Relaxed structures from a DFT study of Rh(acac)3 adsorbed on Rh(111)

They can include metastable forms and reference structures, such as a clean host or a free molecule. Learned potentials proposed many of the starting structures, and made any amorphous part.

A slab (C15H21O6Rh101), relaxed in rev-vdW-DF2 with the first 50 atoms held:
143
Lattice="13.4753 0 0 -6.7377 11.67 0 0 0 27.5" pbc="T T F"
Rh 0 1.556 6
Rh 2.695 1.556 6
Rh 5.39 1.556 6
Rh 8.085 1.556 6
Rh 10.78 1.556 6
Rh -1.347 3.89 6
Rh 1.348 3.89 6
Rh 4.043 3.89 6
Rh 6.738 3.89 6
Rh 9.433 3.89 6
Rh -2.695 6.224 6
Rh 0 6.224 6
Rh 2.695 6.224 6
Rh 5.39 6.224 6
Rh 8.085 6.224 6
Rh -4.043 8.558 6
Rh -1.347 8.558 6
Rh 1.348 8.558 6
Rh 4.043 8.558 6
Rh 6.738 8.558 6
Rh -5.39 10.892 6
Rh -2.695 10.892 6
Rh 0 10.892 6
Rh 2.695 10.892 6
Rh 5.39 10.892 6
Rh 1.348 0.778 8.2
Rh 4.043 0.778 8.2
Rh 6.738 0.778 8.2
Rh 9.433 0.778 8.2
Rh 12.128 0.778 8.2
Rh 0 3.112 8.2
Rh 2.695 3.112 8.2
Rh 5.39 3.112 8.2
Rh 8.085 3.112 8.2
Rh 10.78 3.112 8.2
Rh -1.347 5.446 8.2
Rh 1.348 5.446 8.2
Rh 4.043 5.446 8.2
Rh 6.738 5.446 8.2
Rh 9.433 5.446 8.2
Rh -2.695 7.78 8.2
Rh 0 7.78 8.2
Rh 2.695 7.78 8.2
Rh 5.39 7.78 8.2
Rh 8.085 7.78 8.2
Rh -4.043 10.114 8.2
Rh -1.347 10.114 8.2
Rh 1.348 10.114 8.2
Rh 4.043 10.114 8.2
Rh 6.738 10.114 8.2
Rh 2.693 0.001 10.357
Rh 5.389 0.016 10.358
Rh 8.089 0 10.361
Rh -1.344 2.328 10.359
Rh 1.352 2.331 10.362
Rh 4.048 2.348 10.365
Rh 9.434 2.327 10.357
Rh 6.738 2.352 10.378
Rh 0.005 4.668 10.358
Rh 2.711 4.665 10.375
Rh 5.394 4.667 10.363
Rh 8.074 4.664 10.381
Rh 10.776 4.663 10.36
Rh -1.359 7 10.356
Rh 1.348 7 10.355
Rh 4.038 7.016 10.37
Rh 6.719 6.991 10.395
Rh 9.396 6.983 10.401
Rh -2.708 9.332 10.355
Rh -0.007 9.34 10.356
Rh 2.694 9.337 10.359
Rh 5.379 9.335 10.37
Rh 8.068 9.326 10.371
Rh 4.054 11.659 10.367
Rh 6.731 11.662 10.369
Rh 5.39 1.541 12.523
Rh 8.093 1.543 12.52
Rh 10.806 1.543 12.526
Rh 0.003 1.551 12.534
Rh 2.707 1.575 12.534
Rh -1.327 3.887 12.53
Rh 1.344 3.878 12.528
Rh 9.484 3.867 12.516
Rh -2.683 6.226 12.529
Rh -0.017 6.221 12.525
Rh 2.642 6.237 12.514
Rh 5.337 6.271 12.504
Rh -4.019 8.572 12.527
Rh -1.355 8.563 12.528
Rh 1.303 8.564 12.521
Rh 6.765 8.567 12.521
Rh -5.353 10.92 12.518
Rh -2.688 10.898 12.53
Rh -0.012 10.896 12.53
Rh 2.667 10.914 12.518
Rh 8.093 6.232 12.623
Rh 3.946 8.577 12.628
Rh 4.07 3.929 12.664
Rh 6.786 3.87 12.696
Rh 5.431 10.845 12.677
O 4.776 6.011 14.491
O 6.399 8.745 14.508
C 4.679 4.614 14.611
C 5.507 9.831 14.587
H 3.382 10.263 14.644
C 5.978 3.927 14.705
C 7.3 4.512 14.722
O 7.562 5.868 14.713
C 4.08 9.397 14.652
H 9.396 3.984 14.931
H 5.92 2.915 15.12
H 8.258 2.658 15.338
H 2.619 4.633 15.264
C 8.416 3.744 15.391
H 1.578 9.085 15.433
H 7.015 11.15 15.412
H 12.074 0.071 15.605
H 3.468 3.096 15.573
C 3.58 4.19 15.566
C 5.977 10.847 15.614
Rh 6.124 7.028 15.66
C 3.649 8.504 15.71
H 1.845 7.387 15.921
C 2.19 8.423 16.061
H 8.481 4.062 16.448
O 4.432 7.83 16.453
H 3.831 4.539 16.582
H 5.94 10.382 16.617
O 7.503 8.021 16.733
O 5.946 5.538 16.997
H 2.055 8.676 17.124
H -3.51 8.463 17.542
C 8.058 7.536 17.776
C 6.69 5.452 18.042
H 6.457 3.334 18.274
C -4.29 8.377 18.314
C 7.705 6.336 18.423
H -4.655 9.395 18.518
C 6.389 4.243 18.891
H -3.855 7.954 19.226
H 5.355 4.306 19.261
H 8.264 6.082 19.322
H 7.072 4.157 19.744

A slab (C15H21O6Rh101), relaxed in rev-vdW-DF2 with the first 50 atoms held:
143
Lattice="13.4753 0 0 -6.7377 11.67 0 0 0 27.5" pbc="T T F"
Rh 0 1.556 6
Rh 2.695 1.556 6
Rh 5.39 1.556 6
Rh 8.085 1.556 6
Rh 10.78 1.556 6
Rh -1.347 3.89 6
Rh 1.348 3.89 6
Rh 4.043 3.89 6
Rh 6.738 3.89 6
Rh 9.433 3.89 6
Rh -2.695 6.224 6
Rh 0 6.224 6
Rh 2.695 6.224 6
Rh 5.39 6.224 6
Rh 8.085 6.224 6
Rh -4.043 8.558 6
Rh -1.347 8.558 6
Rh 1.348 8.558 6
Rh 4.043 8.558 6
Rh 6.738 8.558 6
Rh -5.39 10.892 6
Rh -2.695 10.892 6
Rh 0 10.892 6
Rh 2.695 10.892 6
Rh 5.39 10.892 6
Rh 1.348 0.778 8.2
Rh 4.043 0.778 8.2
Rh 6.738 0.778 8.2
Rh 9.433 0.778 8.2
Rh 12.128 0.778 8.2
Rh 0 3.112 8.2
Rh 2.695 3.112 8.2
Rh 5.39 3.112 8.2
Rh 8.085 3.112 8.2
Rh 10.78 3.112 8.2
Rh -1.347 5.446 8.2
Rh 1.348 5.446 8.2
Rh 4.043 5.446 8.2
Rh 6.738 5.446 8.2
Rh 9.433 5.446 8.2
Rh -2.695 7.78 8.2
Rh 0 7.78 8.2
Rh 2.695 7.78 8.2
Rh 5.39 7.78 8.2
Rh 8.085 7.78 8.2
Rh -4.043 10.114 8.2
Rh -1.347 10.114 8.2
Rh 1.348 10.114 8.2
Rh 4.043 10.114 8.2
Rh 6.738 10.114 8.2
Rh 12.121 2.336 10.347
Rh 2.69 9.337 10.348
Rh 5.395 0.028 10.415
Rh 8.075 0.008 10.37
Rh 10.774 0.002 10.356
Rh 1.347 2.335 10.353
Rh 4.054 2.328 10.375
Rh 6.745 2.334 10.395
Rh 9.419 2.342 10.402
Rh -0.003 4.673 10.354
Rh 2.698 4.665 10.356
Rh 5.403 4.654 10.368
Rh 8.095 4.662 10.367
Rh 10.771 4.665 10.364
Rh -1.353 7.007 10.361
Rh 1.343 7.011 10.352
Rh 4.048 6.996 10.353
Rh 6.746 6.99 10.365
Rh 9.425 6.99 10.363
Rh -2.693 9.335 10.356
Rh 5.391 9.329 10.358
Rh 8.087 9.327 10.355
Rh -0.003 9.371 10.395
Rh -6.738 11.668 10.352
Rh -4.039 11.668 10.352
Rh 0.001 1.548 12.524
Rh 10.812 1.546 12.514
Rh 2.649 1.559 12.506
Rh 8.116 1.568 12.542
Rh -1.316 3.887 12.517
Rh 1.341 3.896 12.526
Rh 4.008 3.906 12.518
Rh 6.707 3.9 12.531
Rh -2.665 6.249 12.517
Rh 0.012 6.227 12.528
Rh 2.686 6.227 12.527
Rh 5.362 6.237 12.513
Rh -4.057 8.539 12.529
Rh 1.352 8.544 12.52
Rh 6.743 8.548 12.525
Rh -1.343 8.554 12.534
Rh 4.047 8.55 12.518
Rh -2.735 10.837 12.515
Rh -5.405 10.877 12.516
Rh 2.739 10.865 12.507
Rh 5.404 10.88 12.526
Rh 9.515 3.891 12.644
Rh 8.058 6.174 12.654
Rh 5.298 1.544 12.763
Rh 0.032 10.904 12.762
O 7.022 4.255 14.523
O 8.008 1.235 14.587
C 8.001 5.263 14.586
C 9.39 4.719 14.656
H 10.148 5.532 14.664
C 0.802 11.607 14.706
C 5.08 0.715 14.766
C -0.603 11.35 14.78
H 2.784 10.743 14.896
O 5.344 2.025 14.966
H -3.314 10.978 15.019
H 2.961 1.04 15.088
H -0.904 10.398 15.232
C 3.744 0.311 15.35
H -1.597 4.16 15.315
H 6.62 6.721 15.406
H 1.45 9.656 15.394
C 1.791 10.7 15.389
H 8.344 7.192 15.51
C 7.64 6.35 15.585
C 9.776 3.74 15.655
H 11.5 2.484 15.81
Rh 7.091 2.639 15.774
C 11.237 3.541 15.959
O 8.977 3.073 16.386
H 1.927 11.061 16.424
H 3.85 0.303 16.453
H 7.683 5.932 16.608
H -2.056 3.786 17.017
O 6.125 3.946 16.952
O 7.023 1.144 17.125
H 3.87 4.94 17.945
C 5.521 3.591 18.021
C 6.316 1.218 18.194
H -0.769 10.783 18.394
C 5.575 2.323 18.63
C 4.686 4.683 18.637
H 5.297 5.588 18.765
C -0.412 11.621 19.012
H 0.621 11.386 19.308
H 5.007 2.199 19.55
H 4.262 4.385 19.603
H 5.702 0.033 19.909

A slab (C15H21O6Rh101), relaxed in rev-vdW-DF2 with the first 50 atoms held:
143
Lattice="13.4753 0 0 -6.7377 11.67 0 0 0 27.5" pbc="T T F"
Rh 0 1.556 6
Rh 2.695 1.556 6
Rh 5.39 1.556 6
Rh 8.085 1.556 6
Rh 10.78 1.556 6
Rh -1.347 3.89 6
Rh 1.348 3.89 6
Rh 4.043 3.89 6
Rh 6.738 3.89 6
Rh 9.433 3.89 6
Rh -2.695 6.224 6
Rh 0 6.224 6
Rh 2.695 6.224 6
Rh 5.39 6.224 6
Rh 8.085 6.224 6
Rh -4.043 8.558 6
Rh -1.347 8.558 6
Rh 1.348 8.558 6
Rh 4.043 8.558 6
Rh 6.738 8.558 6
Rh -5.39 10.892 6
Rh -2.695 10.892 6
Rh 0 10.892 6
Rh 2.695 10.892 6
Rh 5.39 10.892 6
Rh 1.348 0.778 8.2
Rh 4.043 0.778 8.2
Rh 6.738 0.778 8.2
Rh 9.433 0.778 8.2
Rh 12.128 0.778 8.2
Rh 0 3.112 8.2
Rh 2.695 3.112 8.2
Rh 5.39 3.112 8.2
Rh 8.085 3.112 8.2
Rh 10.78 3.112 8.2
Rh -1.347 5.446 8.2
Rh 1.348 5.446 8.2
Rh 4.043 5.446 8.2
Rh 6.738 5.446 8.2
Rh 9.433 5.446 8.2
Rh -2.695 7.78 8.2
Rh 0 7.78 8.2
Rh 2.695 7.78 8.2
Rh 5.39 7.78 8.2
Rh 8.085 7.78 8.2
Rh -4.043 10.114 8.2
Rh -1.347 10.114 8.2
Rh 1.348 10.114 8.2
Rh 4.043 10.114 8.2
Rh 6.738 10.114 8.2
Rh 4.047 2.338 10.349
Rh 0.005 9.342 10.347
Rh 2.689 0.002 10.357
Rh 5.396 0.006 10.358
Rh 8.099 0.007 10.401
Rh 13.461 -0.001 10.365
Rh 1.341 2.332 10.351
Rh 6.749 2.34 10.371
Rh 9.427 2.328 10.395
Rh 12.111 2.329 10.368
Rh -0.004 4.665 10.354
Rh 2.705 4.669 10.354
Rh 5.422 4.651 10.392
Rh 8.111 4.651 10.416
Rh 10.77 4.662 10.376
Rh -1.346 7.002 10.351
Rh 1.354 7.003 10.354
Rh 4.05 7.004 10.363
Rh 6.737 7 10.357
Rh 9.429 6.999 10.352
Rh -2.696 9.336 10.351
Rh 2.697 9.345 10.365
Rh 5.383 9.348 10.363
Rh 8.077 9.338 10.355
Rh 4.034 11.664 10.367
Rh 5.345 1.529 12.512
Rh 8.081 1.525 12.541
Rh 0.03 1.578 12.513
Rh 2.688 1.556 12.521
Rh 10.805 1.575 12.526
Rh -1.313 3.914 12.518
Rh 1.358 3.897 12.527
Rh 4.031 3.89 12.522
Rh 0.012 6.226 12.527
Rh 2.696 6.21 12.527
Rh 5.389 6.223 12.529
Rh -2.664 6.266 12.51
Rh 8.062 6.284 12.516
Rh 1.328 8.53 12.521
Rh 4.044 8.521 12.518
Rh -4.046 8.579 12.516
Rh -1.353 8.562 12.524
Rh 6.732 8.58 12.525
Rh -5.399 10.893 12.524
Rh -2.709 10.885 12.526
Rh -0.025 10.868 12.517
Rh 2.652 10.82 12.645
Rh 5.364 10.939 12.649
Rh 6.735 3.855 12.764
Rh 9.475 3.978 12.759
O 10.957 1.126 14.517
O 7.846 1.782 14.587
C 4.604 11.444 14.582
C 6.957 2.837 14.706
H 3.763 9.45 14.662
C 3.438 10.513 14.652
C 7.437 4.183 14.78
C 8.86 4.58 14.764
H 5.218 1.554 14.903
O 9.864 3.695 14.956
H 8.469 6.715 15.029
H -3.274 6.253 15.084
H 6.764 4.919 15.234
H 1.705 8.641 15.313
H 13.292 0.243 15.406
C 5.679 2.434 15.395
H 4.946 3.253 15.402
C 9.18 5.936 15.352
H 6.101 10.185 15.511
C 5.723 11.215 15.585
C 2.398 10.67 15.653
Rh 9.525 1.877 15.769
H 0.448 9.807 15.823
C 1.497 9.505 15.961
O 8.961 0.026 16.384
H 5.927 2.137 16.429
H 9.13 5.843 16.455
H 5.337 11.388 16.606
O 11.145 2.066 16.94
H 1.626 9.22 17.018
O 8.269 2.687 17.123
H -0.345 3.557 17.904
C 11.145 2.783 17.998
C 8.693 3.279 18.181
H 7.059 4.65 18.377
C -0.963 2.973 18.602
C 10.024 3.377 18.606
H -0.474 1.996 18.726
C 7.596 3.915 18.996
H 6.866 3.147 19.29
H 10.205 3.944 19.517
H -1.004 3.489 19.567
H 7.982 4.411 19.893

A slab (C15H21O6Rh101), relaxed in rev-vdW-DF2 with the first 50 atoms held:
143
Lattice="13.4753 0 0 -6.7377 11.67 0 0 0 27.5" pbc="T T F"
Rh 0 1.556 6
Rh 2.695 1.556 6
Rh 5.39 1.556 6
Rh 8.085 1.556 6
Rh 10.78 1.556 6
Rh -1.347 3.89 6
Rh 1.348 3.89 6
Rh 4.043 3.89 6
Rh 6.738 3.89 6
Rh 9.433 3.89 6
Rh -2.695 6.224 6
Rh 0 6.224 6
Rh 2.695 6.224 6
Rh 5.39 6.224 6
Rh 8.085 6.224 6
Rh -4.043 8.558 6
Rh -1.347 8.558 6
Rh 1.348 8.558 6
Rh 4.043 8.558 6
Rh 6.738 8.558 6
Rh -5.39 10.892 6
Rh -2.695 10.892 6
Rh 0 10.892 6
Rh 2.695 10.892 6
Rh 5.39 10.892 6
Rh 1.348 0.778 8.2
Rh 4.043 0.778 8.2
Rh 6.738 0.778 8.2
Rh 9.433 0.778 8.2
Rh 12.128 0.778 8.2
Rh 0 3.112 8.2
Rh 2.695 3.112 8.2
Rh 5.39 3.112 8.2
Rh 8.085 3.112 8.2
Rh 10.78 3.112 8.2
Rh -1.347 5.446 8.2
Rh 1.348 5.446 8.2
Rh 4.043 5.446 8.2
Rh 6.738 5.446 8.2
Rh 9.433 5.446 8.2
Rh -2.695 7.78 8.2
Rh 0 7.78 8.2
Rh 2.695 7.78 8.2
Rh 5.39 7.78 8.2
Rh 8.085 7.78 8.2
Rh -4.043 10.114 8.2
Rh -1.347 10.114 8.2
Rh 1.348 10.114 8.2
Rh 4.043 10.114 8.2
Rh 6.738 10.114 8.2
Rh 8.084 0.001 10.347
Rh 9.433 2.337 10.349
Rh -4.043 7.005 10.348
Rh 0.004 0.009 10.359
Rh 2.693 0.017 10.38
Rh 5.385 0.013 10.375
Rh 10.785 0.002 10.351
Rh -1.341 2.334 10.35
Rh 1.351 2.34 10.365
Rh 4.038 2.313 10.438
Rh 6.721 2.33 10.379
Rh 2.698 4.642 10.425
Rh -2.681 4.664 10.368
Rh 0.012 4.664 10.361
Rh 5.367 4.65 10.379
Rh 8.076 4.664 10.356
Rh -1.346 7.006 10.352
Rh 1.351 6.997 10.353
Rh 4.038 6.992 10.356
Rh 6.731 6.995 10.354
Rh -5.392 9.344 10.354
Rh -2.696 9.35 10.358
Rh -0.001 9.342 10.355
Rh 2.697 9.335 10.354
Rh 5.392 9.337 10.357
Rh 8.135 1.544 12.502
Rh 10.778 1.546 12.514
Rh -1.381 3.913 12.526
Rh 6.774 3.922 12.521
Rh 9.443 3.894 12.515
Rh -2.709 6.241 12.523
Rh 5.385 6.246 12.525
Rh 8.095 6.243 12.515
Rh -0.013 6.267 12.512
Rh 2.704 6.25 12.531
Rh 6.734 8.547 12.527
Rh -4.041 8.557 12.527
Rh -1.354 8.563 12.522
Rh 1.355 8.567 12.523
Rh 4.044 8.562 12.528
Rh -5.402 10.853 12.521
Rh -2.698 10.879 12.528
Rh 0.02 10.874 12.512
Rh 2.706 10.886 12.522
Rh 5.384 10.884 12.519
Rh 0.003 1.547 12.565
Rh 2.647 1.521 12.613
Rh 4.011 3.87 12.631
Rh 1.305 3.959 12.648
Rh 5.459 1.541 12.763
C 0.307 3.41 14.541
H 6.708 4.454 14.518
O 1.863 1.545 14.634
C 0.524 1.935 14.559
H -0.785 3.663 14.566
C 5.531 2.578 14.7
O 4.319 3.185 14.746
H 6.788 0.858 14.946
C 5.731 1.157 14.892
H -0.4 5.97 14.871
H 7.635 3.008 15.123
C 6.655 3.5 15.114
H 12.015 1.329 15.185
H 13.246 0.037 15.277
C 1.033 4.388 15.327
H -0.479 10.259 15.26
C -0.41 1.111 15.432
H 1.186 6.527 15.518
H -2.179 9.788 15.539
C 4.888 0.235 15.612
C 0.421 5.742 15.575
C -1.386 10.492 15.835
O 2.097 4.176 16.001
Rh 3.007 2.395 16.079
H 6.402 3.859 16.129
O 3.832 0.567 16.226
H -0.229 1.346 16.493
H 0.005 5.744 16.599
H -1.198 10.35 16.912
O 4.289 3.176 17.431
O 1.722 1.737 17.471
C 1.92 1.879 18.73
C 4.097 3.121 18.695
H 5.259 4.838 19.223
H -0.131 1.738 19.334
C 3.007 2.52 19.342
H 6.149 3.309 19.28
H 0.747 0.201 19.351
C 5.182 3.779 19.509
C 0.835 1.273 19.583
H 3.003 2.554 20.43
H 4.992 3.707 20.586
H 1.031 1.4 20.653
